Relaxed point defects in MgZnAl2Ga2Te2Se6 (C2)

Each is one defect in a periodic cell, named by the atoms that it adds and removes. Nearby atoms may have rearranged, and its site needn't be the most stable one. Unless it was free, the lattice is the bulk crystal's, which may come from another functional.

Al in place of one Se atom (Al9Ga8Mg4Se23Te8Zn4, charge +5), loosely relaxed in r2SCAN+rVV10:
56
Lattice="8.089 0 8.0454 8.2416 0 -8.118 0.0763 11.0412 -8.0817" pbc="T T T"
Se 8.265 9.606 -13.974
Zn 8.214 5.773 -12.037
Ga 10.332 8.386 -10.279
Se 8.188 9.536 -10.342
Se 12.355 9.762 -10.191
Se 8.328 4.222 -10.149
Se 4.203 9.794 -10.132
Te 6.198 7.218 -8.309
Al 8.23 5.611 -8.171
Mg 7.95 10.7 -8.156
Al 12.382 10.988 -8.135
Mg 4.238 5.376 -7.97
Te 10.276 7.187 -7.985
Ga 10.183 3.096 -6.188
Se 8.077 4.262 -6.136
Se 4.01 9.745 -6.064
Se 12.151 9.72 -6.108
Ga 6.053 8.425 -5.997
Ga 14.216 8.458 -5.98
Se 12.345 4.071 -5.917
Se 8.195 9.571 -5.919
Se 4.182 4.053 -5.837
Zn 8.151 6.116 -4.613
Se 6.171 1.542 -4.257
Se 10.131 1.439 -4.224
Al 12.222 5.715 -4.227
Se 2.105 7.056 -4.165
Al 4.078 5.667 -4.074
Se 10.287 7.09 -4.139
Al 8.028 0.013 -4.031
Se 6.036 7.091 -3.959
Se 14.171 7.076 -3.986
Se 12.368 4.165 -2.25
Se 8.102 9.63 -2.253
Ga 5.57 2.498 -2.212
Al 10.76 2.458 -2.233
Ga 14.542 2.739 -2.185
Se 3.942 4.173 -2.204
Ga 10.222 8.528 -2.185
Te 1.973 1.656 -0.192
Te 6.141 7.259 -0.207
Al 3.999 0.052 0.005
Te 10.072 1.496 0.033
Mg 4.124 5.406 0.02
Mg 8.103 10.863 -0.025
Te 6.052 1.709 0.141
Te 14.222 1.67 0.133
Te 10.336 7.223 0.086
Al 8.198 6.042 0.622
Se 7.99 4.247 2.115
Ga 10.101 3.096 2.28
Zn 12.132 0.143 3.941
Se 6.189 1.55 3.862
Zn 4.259 0.074 3.976
Al 8.116 0.076 3.974
Se 10.061 1.507 4.058

Al in place of one Se atom (Al9Ga8Mg4Se23Te8Zn4, charge -1), loosely relaxed in r2SCAN+rVV10:
56
Lattice="8.089 0 8.0454 8.2416 0 -8.118 0.0763 11.0412 -8.0817" pbc="T T T"
Se 8.426 9.746 -14.088
Zn 8.311 5.82 -12.027
Se 8.234 9.58 -10.417
Ga 10.372 8.385 -10.315
Se 4.189 9.728 -10.224
Se 12.383 9.752 -10.205
Se 8.39 4.074 -10.134
Te 6.21 7.04 -8.374
Al 8.277 5.441 -8.166
Mg 8.225 10.839 -8.182
Al 4.161 11.035 -8.155
Te 10.233 7.145 -8.03
Se 12.224 9.828 -6.183
Se 8.184 4.198 -6.088
Ga 6.118 8.398 -6.082
Se 4.083 9.719 -6.12
Ga 10.272 2.924 -5.991
Se 8.228 9.578 -5.969
Se 4.136 4.035 -5.863
Se 12.33 4.157 -5.835
Ga 14.346 8.587 -5.709
Zn 4.072 0.202 -4.156
Se 2.259 7.023 -4.163
Se 10.195 7 -4.163
Al 8.245 0.132 -4.145
Zn 12.268 0.166 -4.134
Se 6.24 1.503 -4.122
Al 4.153 5.598 -4.051
Zn 8.142 5.679 -4.078
Se 6.084 7.032 -4.077
Se 10.188 1.545 -4.004
Al 12.219 5.677 -3.901
Al 14.346 7.074 -3.783
Se 8.128 9.623 -2.259
Ga 14.352 2.908 -2.207
Se 12.163 3.941 -2.211
Se 4.11 4.137 -2.168
Ga 10.218 8.396 -2.214
Ga 6.187 2.893 -2.146
Se 8.19 4.255 -2.044
Te 2.123 1.675 -0.171
Te 10.156 1.652 -0.209
Al 12.205 0.067 -0.107
Mg 12.196 5.254 -0.051
Mg 8.172 10.973 -0.104
Al 8.114 5.579 0.012
Te 6.146 7.242 0.039
Te 6.097 1.616 0.114
Te 14.237 1.656 0.056
Mg 4.139 5.408 0.069
Te 10.193 7.142 0.065
Ga 10.067 2.899 2.073
Se 8.099 4.281 2.053
Se 6.139 1.493 3.925
Al 8.088 0.072 3.962
Se 10.036 1.499 4.047

Al in place of one Se atom (Al9Ga8Mg4Se23Te8Zn4, charge -3), loosely relaxed in r2SCAN+rVV10:
56
Lattice="8.089 0 8.0454 8.2416 0 -8.118 0.0763 11.0412 -8.0817" pbc="T T T"
Se 8.247 9.52 -14.021
Zn 8.366 5.71 -11.989
Se 8.276 9.565 -10.323
Ga 10.424 8.423 -10.235
Se 12.421 9.783 -10.163
Se 8.694 4.21 -10.122
Se 4.218 9.741 -10.125
Te 6.215 7.01 -8.302
Al 8.373 5.515 -8.19
Mg 8.124 10.819 -8.096
Mg 16.241 10.911 -8.149
Te 10.366 7.172 -7.969
Se 8.191 4.282 -6.143
Se 4.085 9.739 -6.07
Se 12.258 9.765 -6.131
Ga 10.154 2.88 -6.014
Ga 6.077 8.344 -6.047
Ga 14.214 8.314 -5.968
Se 4.084 4.084 -5.916
Se 12.26 4.072 -5.867
Se 8.208 9.511 -5.938
Se 10.413 7.25 -4.288
Se 6.221 1.405 -4.202
Al 8.139 0.006 -4.131
Zn 4.117 0.141 -4.061
Zn 12.369 0.191 -4.117
Se 10.118 1.39 -4.094
Se 2.242 7.047 -4.096
Se 6.093 7.007 -4.074
Al 4.174 5.566 -4.025
Al 12.113 5.56 -3.969
Zn 8.315 5.714 -4.027
Se 14.187 6.899 -3.977
Ga 14.214 3.449 -2.447
Ga 6.724 2.859 -2.251
Se 4.4 4.022 -2.246
Se 11.28 4.121 -2.219
Ga 10.259 8.392 -2.181
Se 8.148 9.601 -2.234
Al 8.719 4.352 -2.09
Al 12.3 0.102 -0.054
Te 2.018 1.567 -0.137
Te 10.129 1.552 -0.088
Te 14.209 1.776 -0.097
Mg 12.08 5.334 -0.121
Te 6.193 7.07 -0.104
Al 4.087 0.019 -0.014
Mg 4.136 5.251 -0.044
Te 6.074 1.627 0.081
Al 8.312 5.505 0.093
Te 10.222 7.347 0.194
Ga 10.067 2.884 2.163
Se 8.09 4.269 2.184
Se 6.177 1.485 3.897
Al 8.041 0.042 3.97
Se 10.054 1.417 4.075

Al in place of one Se atom (Al9Ga8Mg4Se23Te8Zn4, charge +2, atomic moments summing to 0.5 μB), relaxed in r2SCAN+rVV10:
56
Lattice="8.089 0 8.0454 8.2416 0 -8.118 0.0763 11.0412 -8.0817" pbc="T T T"
Se 8.387 9.644 -14.001
Al 5.865 7.978 -11.077
Se 8.129 9.522 -10.425
Ga 10.341 8.326 -10.308
Se 4.174 9.728 -10.278
Se 8.267 4.145 -10.183
Se 12.351 9.675 -10.246
Te 6.182 7.04 -8.359
Al 8.295 5.473 -8.168
Mg 8.225 10.835 -8.167
Al 12.334 11.016 -8.21
Te 10.238 7.149 -8.021
Se 8.205 4.181 -6.127
Se 4.088 9.706 -6.127
Se 12.233 9.767 -6.142
Ga 10.31 2.931 -5.976
Ga 6.142 8.452 -6.038
Se 8.261 9.574 -5.963
Se 4.154 4.009 -5.906
Se 12.399 4.196 -5.836
Ga 14.321 8.51 -5.668
Al 8.209 0.149 -4.151
Zn 4.106 0.272 -4.231
Se 6.244 1.543 -4.168
Se 2.246 7.028 -4.226
Se 10.269 7.047 -4.225
Zn 12.254 0.146 -4.136
Zn 0.647 5.275 -4.071
Al 4.198 5.58 -4.101
Zn 8.207 5.648 -4.124
Se 6.128 7.011 -4.099
Se 10.184 1.529 -3.997
Al 12.243 5.703 -3.932
Ga 14.29 2.814 -2.254
Se 12.185 4.015 -2.259
Se 8.111 9.624 -2.255
Ga 6.197 2.909 -2.173
Se 4.104 4.129 -2.218
Ga 10.144 8.354 -2.234
Se 8.213 4.261 -2.067
Te 10.222 1.583 -0.297
Te 2.129 1.643 -0.152
Mg 12.142 5.248 -0.059
Al 4.149 0.027 -0.021
Te 14.254 1.618 0.038
Mg 4.117 5.37 0.02
Al 8.138 5.584 -0.029
Mg 8.182 10.9 -0.048
Te 6.138 1.644 0.102
Te 6.132 7.209 0.133
Te 10.189 7.173 0.067
Ga 10.134 2.791 2.001
Se 8.094 4.15 1.961
Se 6.124 1.47 3.87
Al 8.097 0.075 3.962
Se 10.057 1.504 4.041

Al in place of one Se atom (Al9Ga8Mg4Se23Te8Zn4, charge +4, atomic moments summing to 0.4 μB), loosely relaxed in r2SCAN+rVV10:
56
Lattice="8.089 0 8.0454 8.2416 0 -8.118 0.0763 11.0412 -8.0817" pbc="T T T"
Se 8.246 9.628 -14.004
Zn 8.216 5.781 -12.053
Se 8.183 9.562 -10.356
Ga 10.314 8.393 -10.271
Se 8.374 4.247 -10.159
Se 12.352 9.714 -10.168
Se 4.187 9.782 -10.122
Te 6.199 7.225 -8.281
Al 8.221 5.607 -8.171
Mg 7.99 10.735 -8.161
Al 12.287 11.03 -8.14
Mg 4.219 5.379 -7.98
Te 10.253 7.19 -7.98
Ga 10.155 3.043 -6.137
Se 8.062 4.255 -6.147
Se 12.154 9.734 -6.109
Ga 6.066 8.457 -5.988
Ga 14.214 8.474 -5.999
Se 4.024 9.764 -6.022
Se 4.169 4.051 -5.851
Se 12.308 4.075 -5.912
Se 8.203 9.6 -5.918
Zn 8.158 6.102 -4.629
Se 6.143 1.528 -4.259
Se 10.088 1.443 -4.227
Al 12.22 5.706 -4.201
Se 2.109 7.064 -4.156
Al 8.05 0.043 -4.058
Al 4.071 5.654 -4.085
Se 10.284 7.097 -4.135
Se 6.035 7.076 -3.979
Se 14.17 7.082 -4.022
Al 11.329 2.049 -2.236
Ga 5.554 2.49 -2.217
Ga 14.509 2.859 -2.215
Se 3.939 4.187 -2.198
Se 12.383 4.234 -2.245
Ga 10.202 8.523 -2.172
Se 8.079 9.627 -2.243
Te 1.978 1.664 -0.191
Te 6.154 7.227 -0.202
Al 3.974 0.031 0.025
Te 10.031 1.555 -0.012
Mg 4.104 5.404 0.034
Mg 8.073 10.906 -0.039
Te 6.022 1.695 0.13
Te 14.172 1.69 0.08
Te 10.316 7.238 0.097
Al 8.209 6.023 0.638
Se 7.99 4.234 2.127
Ga 10.1 3.039 2.226
Zn 12.106 0.135 3.95
Se 6.199 1.561 3.875
Zn 4.208 0.124 4.042
Al 8.114 0.087 3.992
Se 10.053 1.524 4.076

Al in place of one Te atom (Al9Ga8Mg4Se24Te7Zn4, charge +1), loosely relaxed in r2SCAN+rVV10:
56
Lattice="8.089 0 8.0454 8.2416 0 -8.118 0.0763 11.0412 -8.0817" pbc="T T T"
Se 8.229 9.543 -14.076
Zn 8.358 5.756 -12.046
Se 8.16 9.641 -10.379
Se 4.249 9.643 -10.18
Se 12.47 9.814 -10.206
Se 8.446 4.272 -10.051
Ga 10.343 8.67 -9.761
Te 6.464 7.08 -8.291
Mg 8.182 11.008 -8.28
Mg 11.978 5.361 -8.152
Al 4.155 11.005 -8.148
Al 8.61 5.576 -7.885
Al 10.129 7.99 -7.262
Se 12.114 9.599 -6.258
Ga 6.134 8.306 -6.066
Ga 14.258 8.293 -6.075
Se 8.323 9.553 -6.122
Se 4.147 9.689 -6.109
Ga 10.189 2.788 -5.989
Se 12.267 4.049 -6.008
Se 8.152 4.106 -6.032
Se 4.129 4.201 -5.871
Se 10.311 6.953 -4.272
Al 8.159 0.05 -4.154
Se 6.168 1.464 -4.205
Al 12.312 5.537 -4.152
Zn 4.086 0.099 -4.055
Zn 8.155 5.609 -4.081
Se 14.22 6.996 -4.06
Se 10.17 1.401 -4.043
Al 4.064 5.701 -4.001
Se 6.107 7.034 -4.025
Se 2.156 7.138 -3.697
Se 8.171 9.547 -2.359
Se 12.331 4.037 -2.304
Ga 6.104 2.87 -2.203
Ga 14.493 2.901 -2.175
Se 4.011 4.095 -2.237
Ga 10.274 8.363 -2.243
Se 8.182 4.149 -2.085
Te 2.032 1.547 -0.172
Te 10.234 1.696 -0.206
Te 5.968 7.049 -0.214
Al 12.266 0.084 -0.145
Mg 12.351 5.35 -0.107
Al 8.078 5.477 -0.051
Mg 8.104 10.815 -0.122
Te 10.157 7.072 0.013
Te 6.023 1.678 0.104
Te 14.291 1.669 0.12
Ga 10.152 2.947 2.069
Se 8.118 4.285 2.07
Al 8.221 0.068 3.941
Se 6.26 1.49 3.914
Zn 4.111 0.159 3.964
Se 10.137 1.485 4.027

Al in place of one Te atom (Al9Ga8Mg4Se24Te7Zn4, charge +3), loosely relaxed in r2SCAN+rVV10:
56
Lattice="8.089 0 8.0454 8.2416 0 -8.118 0.0763 11.0412 -8.0817" pbc="T T T"
Se 8.23 9.544 -14.009
Zn 8.242 5.647 -12.104
Ga 10.415 8.758 -10.783
Se 8.247 9.556 -10.362
Se 4.247 9.674 -10.157
Se 12.476 9.728 -10.222
Se 8.462 4.343 -10.004
Te 6.358 7.203 -8.277
Mg 8.23 10.946 -8.214
Al 4.138 11.031 -8.119
Al 8.454 5.716 -7.917
Al 10.104 7.812 -6.432
Se 12.085 9.576 -6.195
Se 8.156 4.193 -6.083
Ga 10.171 2.808 -6.014
Se 12.256 4.065 -6.002
Ga 14.263 8.287 -6.044
Ga 6.094 8.355 -6.002
Se 8.296 9.578 -5.997
Se 4.127 9.753 -6.049
Se 4.191 4.079 -5.931
Se 6.171 1.483 -4.165
Se 2.15 6.962 -4.156
Al 8.139 0.089 -4.137
Zn 12.361 0.263 -4.147
Al 12.364 5.484 -4.11
Al 4.159 5.587 -4.094
Se 10.294 6.878 -4.116
Zn 4.069 0.144 -4.014
Se 10.141 1.456 -4.026
Zn 8.055 5.552 -4.045
Se 6.086 7.038 -3.988
Se 14.217 6.993 -4.025
Se 12.33 4.017 -2.252
Se 4.005 4.082 -2.254
Se 8.146 9.551 -2.314
Ga 6.115 2.861 -2.142
Ga 14.497 2.915 -2.083
Se 8.195 4.136 -2.063
Ga 10.264 8.444 -2.147
Te 2.019 1.574 -0.181
Te 10.215 1.679 -0.241
Te 6.062 7.117 -0.213
Al 12.181 0.032 -0.121
Mg 4 5.331 -0.054
Mg 12.335 5.373 -0.086
Mg 8.141 10.789 -0.067
Al 8.119 5.486 -0.041
Te 6.06 1.62 0.135
Te 14.262 1.561 0.143
Te 10.171 7.105 0.062
Se 8.09 4.212 2.027
Ga 10.152 2.918 2.056
Al 8.215 0.117 4.03
Se 6.265 1.546 3.992
Se 10.134 1.526 4.051

Al in place of one Te atom (Al9Ga8Mg4Se24Te7Zn4, charge +5), loosely relaxed in r2SCAN+rVV10:
56
Lattice="8.089 0 8.0454 8.2416 0 -8.118 0.0763 11.0412 -8.0817" pbc="T T T"
Se 8.295 9.567 -14.04
Ga 10.382 8.749 -10.81
Se 8.216 9.549 -10.37
Se 8.319 4.08 -10.197
Se 4.289 9.694 -10.167
Se 12.459 9.676 -10.223
Te 6.397 7.131 -8.343
Mg 8.267 11.026 -8.303
Al 7.812 5.034 -8.105
Se 12.312 9.783 -6.155
Se 4.152 9.701 -6.127
Ga 10.245 2.717 -6.013
Se 4.203 4.093 -5.957
Se 8.241 4.133 -6.013
Ga 6.046 8.233 -6.039
Ga 14.409 8.225 -6.045
Se 8.219 9.702 -6.015
Se 12.283 4.018 -5.915
Al 10.312 8.743 -5.545
Se 6.226 1.514 -4.243
Al 8.152 0.075 -4.145
Al 12.406 5.527 -4.128
Al 4.13 5.579 -4.106
Zn 7.954 5.583 -4.066
Zn 16.3 5.62 -4.127
Se 2.111 6.925 -4.142
Se 10.293 6.932 -4.073
Se 10.169 1.405 -4.013
Se 14.252 7.026 -3.996
Se 6.045 7.068 -3.972
Zn 4.14 0.281 -3.919
Ga 14.292 2.812 -2.262
Se 4.038 4.021 -2.316
Se 12.215 4.073 -2.285
Se 8.143 9.584 -2.323
Ga 6.185 2.87 -2.247
Se 8.249 4.183 -2.114
Ga 10.277 8.514 -2.037
Te 10.205 1.762 -0.29
Al 12.141 0.117 -0.238
Te 2.055 1.586 -0.21
Te 6.063 7.128 -0.238
Al 4.105 0.015 -0.063
Mg 12.233 5.391 -0.11
Al 8.156 5.527 -0.08
Mg 8.143 10.841 -0.082
Te 14.232 1.587 0.032
Mg 4.488 4.926 -0.044
Te 6.084 1.679 0.066
Te 10.16 7.175 0.138
Ga 10.164 2.939 2.038
Se 8.09 4.213 1.966
Se 6.146 1.507 3.835
Zn 4.082 0.145 3.94
Se 10.115 1.534 4.026
Al 8.14 0.205 4.063

Al in place of one Te atom (Al9Ga8Mg4Se24Te7Zn4, charge -1), loosely relaxed in r2SCAN+rVV10:
56
Lattice="8.089 0 8.0454 8.2416 0 -8.118 0.0763 11.0412 -8.0817" pbc="T T T"
Se 8.277 9.591 -14.006
Zn 8.325 5.746 -12.074
Se 8.177 9.647 -10.353
Se 4.202 9.727 -10.179
Se 12.41 9.844 -10.218
Se 8.318 4.296 -10.08
Ga 10.331 8.481 -9.903
Te 6.144 7.155 -8.272
Mg 8.215 10.878 -8.163
Al 8.301 5.692 -7.982
Al 10.436 7.021 -7.948
Se 12.22 9.698 -6.198
Ga 14.281 8.361 -6.068
Se 4.091 9.787 -6.062
Ga 10.151 2.88 -5.997
Se 8.094 4.156 -6.043
Ga 6.081 8.381 -6.004
Se 8.232 9.557 -5.968
Se 12.347 3.915 -5.844
Se 4.11 4.108 -5.805
Se 6.183 1.499 -4.174
Se 10.301 6.947 -4.218
Zn 4.086 0.148 -4.116
Al 8.16 0.09 -4.09
Zn 12.3 0.25 -4.103
Al 12.283 5.545 -4.108
Zn 8.149 5.62 -4.081
Se 14.214 7 -4.068
Se 10.125 1.492 -4.023
Al 4.057 5.666 -3.971
Se 6.068 7.025 -3.994
Se 2.147 7.104 -3.928
Se 8.19 9.567 -2.28
Ga 6.147 2.872 -2.178
Ga 14.439 2.907 -2.185
Se 12.291 4.055 -2.242
Ga 10.285 8.349 -2.216
Se 4.089 4.125 -2.145
Se 8.207 4.19 -2.057
Te 2.024 1.628 -0.175
Te 10.207 1.658 -0.168
Te 6.207 7.156 -0.241
Al 12.269 0.065 -0.116
Mg 8.146 10.842 -0.062
Al 4.054 0.016 -0.048
Mg 12.281 5.281 -0.012
Al 8.197 5.543 -0.028
Te 6.082 1.63 0.107
Te 14.295 1.659 0.104
Te 10.246 7.123 0.087
Mg 4.201 5.33 0.151
Se 8.101 4.274 2.041
Ga 10.106 2.906 2.112
Se 6.232 1.508 3.932
Al 8.15 0.05 3.968
Se 10.083 1.49 4.072

Al in place of one Te atom (Al9Ga8Mg4Se24Te7Zn4, charge -3), loosely relaxed in r2SCAN+rVV10:
56
Lattice="8.089 0 8.0454 8.2416 0 -8.118 0.0763 11.0412 -8.0817" pbc="T T T"
Se 8.267 9.614 -14.075
Zn 8.387 5.674 -12.155
Se 8.236 9.519 -10.426
Se 12.382 9.719 -10.177
Se 8.306 4.296 -10.141
Se 4.224 9.722 -10.141
Ga 10.284 7.827 -9.619
Te 6.261 7.069 -8.249
Mg 8.284 10.674 -8.241
Mg 11.808 5.644 -8.131
Al 8.761 5.914 -8.102
Al 10.314 7.69 -7.17
Se 8.191 4.244 -6.145
Ga 14.284 8.358 -6.083
Se 4.117 9.743 -6.05
Se 12.295 9.806 -6.114
Ga 10.184 2.917 -5.976
Se 12.317 4.072 -6.024
Ga 6.109 8.331 -6.031
Se 4.12 4.05 -5.881
Se 8.212 9.604 -5.901
Al 12.297 5.578 -4.182
Al 8.164 0.027 -4.067
Se 6.235 1.534 -4.147
Se 10.139 1.453 -4.058
Zn 8.17 5.615 -4.14
Se 10.312 7.004 -4.13
Se 14.246 6.988 -4.093
Zn 12.299 0.137 -4.013
Zn 4.145 0.203 -4.034
Al 4.042 5.599 -4.043
Se 2.175 7.045 -4.044
Se 6.066 6.975 -4.025
Ga 14.408 2.979 -2.258
Se 12.23 4.089 -2.31
Se 8.163 9.584 -2.234
Ga 6.155 2.911 -2.144
Se 4.084 4.146 -2.149
Se 8.227 4.212 -2.079
Ga 10.281 8.391 -2.137
Al 12.293 0.012 -0.17
Te 10.199 1.569 -0.189
Te 6.053 7.054 -0.188
Te 2.073 1.618 -0.147
Mg 12.299 5.309 -0.064
Al 8.131 5.548 -0.051
Mg 8.114 10.931 -0.069
Al 4.097 0 -0.006
Te 14.249 1.724 0.042
Te 6.169 1.549 0.082
Te 10.211 7.101 0.114
Se 8.086 4.212 1.977
Ga 10.103 2.86 2.057
Se 6.163 1.514 3.913
Al 8.091 0.091 4.017
Se 10.074 1.485 4.062

Al in place of one Te atom (Al9Ga8Mg4Se24Te7Zn4, charge +2, atomic moments summing to 0.5 μB), relaxed in r2SCAN+rVV10:
56
Lattice="8.089 0 8.0454 8.2416 0 -8.118 0.0763 11.0412 -8.0817" pbc="T T T"
Se 8.258 9.523 -14.043
Zn 8.33 5.742 -12.079
Se 8.199 9.591 -10.302
Se 4.266 9.663 -10.188
Se 12.444 9.77 -10.153
Se 8.422 4.244 -10.087
Ga 10.358 8.533 -9.795
Te 6.379 7.119 -8.313
Al 4.157 11.011 -8.143
Al 8.388 5.506 -7.98
Al 10.178 8.024 -6.939
Se 12.147 9.653 -6.219
Se 8.161 4.118 -6.052
Ga 6.106 8.317 -6.055
Ga 14.277 8.301 -6.063
Se 8.29 9.586 -6.106
Se 4.126 9.694 -6.101
Ga 10.198 2.77 -6.012
Se 12.263 4.058 -6.03
Se 4.152 4.181 -5.889
Se 10.31 6.979 -4.343
Se 6.212 1.439 -4.186
Al 12.33 5.538 -4.18
Al 8.195 0.012 -4.109
Zn 12.315 0.134 -4.129
Zn 8.131 5.617 -4.1
Se 14.221 7.003 -4.051
Zn 4.088 0.152 -4.026
Se 10.169 1.416 -4.032
Al 4.085 5.678 -4.029
Se 6.104 7.043 -4.02
Se 2.157 7.105 -3.731
Se 8.158 9.554 -2.359
Se 12.303 4.045 -2.329
Se 4.022 4.068 -2.272
Ga 10.278 8.421 -2.276
Ga 6.134 2.868 -2.203
Ga 14.449 2.881 -2.191
Se 8.199 4.171 -2.105
Mg 8.116 0.007 -0.178
Te 2.029 1.545 -0.184
Te 10.24 1.728 -0.214
Te 6.024 7.1 -0.23
Al 12.253 0.106 -0.132
Mg 3.924 5.321 -0.083
Mg 12.316 5.331 -0.12
Al 8.101 5.489 -0.064
Mg 8.115 10.796 -0.098
Te 10.169 7.093 -0.041
Te 6.022 1.691 0.11
Te 14.298 1.661 0.111
Ga 10.156 2.961 2.069
Se 8.112 4.286 2.05
Se 6.222 1.468 3.921
Al 8.211 0.092 3.961
Se 10.124 1.514 4.031

Al in place of one Te atom (Al9Ga8Mg4Se24Te7Zn4, charge +4, atomic moments summing to 0.4 μB), relaxed in r2SCAN+rVV10:
56
Lattice="8.089 0 8.0454 8.2416 0 -8.118 0.0763 11.0412 -8.0817" pbc="T T T"
Se 8.306 9.556 -14.046
Ga 10.394 8.759 -10.798
Se 8.222 9.551 -10.372
Se 8.33 4.103 -10.211
Se 4.29 9.688 -10.151
Se 12.476 9.693 -10.239
Te 6.359 7.113 -8.354
Mg 8.275 11.001 -8.275
Al 7.793 5.033 -8.109
Se 12.362 9.785 -6.219
Ga 6.052 8.257 -6.056
Ga 14.379 8.255 -6.075
Se 4.121 9.696 -6.128
Ga 10.23 2.729 -6.019
Se 4.197 4.087 -5.956
Se 8.23 4.139 -6.012
Se 8.171 9.664 -6.046
Se 12.284 3.996 -5.9
Al 10.335 9.107 -5.067
Al 8.15 0.068 -4.155
Se 6.212 1.486 -4.245
Al 12.366 5.539 -4.132
Al 4.14 5.579 -4.108
Zn 8.017 5.613 -4.057
Zn 16.283 5.646 -4.137
Se 2.119 6.925 -4.121
Se 10.278 6.885 -4.084
Zn 4.115 0.214 -3.982
Se 10.161 1.409 -4.022
Se 14.229 7.033 -4.026
Se 6.055 7.055 -3.998
Ga 14.317 2.818 -2.287
Ga 6.175 2.857 -2.269
Se 4.033 4.016 -2.322
Se 12.234 4.064 -2.295
Se 8.122 9.568 -2.306
Se 8.23 4.176 -2.112
Ga 10.272 8.473 -2.095
Te 10.219 1.742 -0.279
Te 6.061 7.104 -0.253
Al 12.182 0.109 -0.221
Te 2.058 1.596 -0.214
Al 4.099 0.008 -0.06
Mg 12.213 5.372 -0.115
Al 8.162 5.526 -0.083
Mg 8.154 10.841 -0.085
Te 14.261 1.615 0.014
Te 6.086 1.674 0.045
Mg 4.534 4.869 -0.032
Te 10.162 7.171 0.122
Ga 10.156 2.936 2.043
Se 8.084 4.216 1.968
Se 6.162 1.484 3.837
Zn 4.078 0.154 3.924
Al 8.144 0.134 4.013
Se 10.1 1.53 4.015

Al in place of one Te atom (Al9Ga8Mg4Se24Te7Zn4, charge -2, atomic moments summing to 0.3 μB), loosely relaxed in r2SCAN+rVV10:
56
Lattice="8.089 0 8.0454 8.2416 0 -8.118 0.0763 11.0412 -8.0817" pbc="T T T"
Se 8.261 9.598 -14.032
Zn 8.367 5.676 -12.139
Se 8.263 9.55 -10.357
Se 8.3 4.229 -10.165
Se 12.417 9.719 -10.175
Se 4.23 9.702 -10.14
Ga 10.372 8.063 -9.77
Te 6.413 7.055 -8.256
Mg 11.748 5.575 -8.188
Mg 8.237 10.819 -8.212
Al 4.17 11.037 -8.103
Al 8.781 5.659 -8.033
Al 10.175 7.699 -7.268
Se 8.176 4.154 -6.079
Ga 14.279 8.344 -6.058
Se 4.14 9.708 -6.082
Se 12.277 9.764 -6.143
Ga 10.206 2.872 -5.953
Se 12.282 4.119 -6.019
Ga 6.157 8.333 -6.038
Se 4.154 4.089 -5.909
Se 8.214 9.66 -5.916
Al 12.29 5.596 -4.152
Zn 12.296 0.104 -4.056
Zn 4.123 0.156 -4.056
Se 6.223 1.491 -4.141
Al 4.067 5.63 -4.072
Zn 8.185 5.621 -4.122
Se 10.306 7.014 -4.13
Se 14.249 6.997 -4.052
Se 2.164 7.057 -4.064
Al 8.185 0.03 -4.047
Se 10.17 1.429 -4.025
Se 6.091 6.997 -4.015
Se 12.231 4.104 -2.287
Ga 6.135 2.899 -2.156
Ga 14.374 2.944 -2.237
Se 4.07 4.137 -2.21
Se 8.166 9.603 -2.243
Se 8.204 4.199 -2.076
Ga 10.269 8.392 -2.14
Al 12.276 0.026 -0.152
Te 10.215 1.621 -0.199
Te 6.005 7.047 -0.181
Te 2.062 1.603 -0.139
Mg 12.343 5.389 -0.072
Mg 8.119 10.899 -0.05
Al 8.1 5.526 -0.047
Te 6.111 1.617 0.114
Te 14.258 1.692 0.062
Te 10.17 7.102 0.106
Se 8.103 4.208 1.99
Ga 10.144 2.887 2.066
Se 6.14 1.508 3.918
Al 8.104 0.124 4.019
Se 10.098 1.498 4.064

Al in place of one Zn atom (Al9Ga8Mg4Se24Te8Zn3, charge +1), relaxed in r2SCAN+rVV10:
56
Lattice="8.089 0 8.0454 8.2416 0 -8.118 0.0763 11.0412 -8.0817" pbc="T T T"
Se 8.326 9.577 -13.99
Zn 8.274 5.693 -12.167
Ga 10.362 8.409 -10.259
Se 8.248 9.588 -10.321
Se 8.314 4.216 -10.157
Se 4.207 9.733 -10.155
Se 12.407 9.729 -10.172
Te 6.21 7.16 -8.269
Al 8.245 5.573 -8.15
Mg 8.261 10.87 -8.123
Te 10.28 7.161 -7.971
Se 4.109 9.748 -6.065
Se 12.247 9.739 -6.113
Ga 10.244 2.84 -5.972
Se 8.192 4.249 -6.047
Ga 6.159 8.448 -6.022
Ga 14.291 8.415 -6.025
Se 4.17 4.065 -5.889
Se 12.328 4.06 -5.927
Se 8.269 9.607 -5.907
Se 6.24 1.484 -4.166
Al 8.201 0.064 -4.077
Zn 4.104 0.171 -4.08
Zn 12.3 0.166 -4.084
Al 4.107 5.581 -4.061
Al 12.296 5.578 -4.098
Al 8.204 5.679 -4.082
Se 2.174 7.021 -4.124
Se 10.269 6.995 -4.14
Se 10.165 1.479 -3.993
Se 6.137 6.996 -4.026
Se 14.225 7.025 -4.043
Se 12.247 4.077 -2.258
Ga 6.16 2.843 -2.185
Ga 14.362 2.885 -2.198
Se 4.086 4.076 -2.223
Se 8.144 9.62 -2.241
Se 8.22 4.235 -2.127
Ga 10.242 8.441 -2.138
Te 2.051 1.641 -0.151
Te 10.23 1.648 -0.198
Te 6.133 7.159 -0.185
Al 12.255 0.027 -0.062
Al 4.086 0.023 -0.031
Mg 4.086 5.339 -0.012
Mg 12.249 5.337 -0.047
Al 8.17 5.575 -0.028
Mg 8.153 10.87 -0.018
Te 6.118 1.64 0.113
Te 14.274 1.652 0.086
Te 10.2 7.163 0.117
Se 8.106 4.227 1.981
Ga 10.14 2.88 2.084
Se 6.162 1.512 3.931
Al 8.125 0.108 4.003
Se 10.089 1.513 4.075
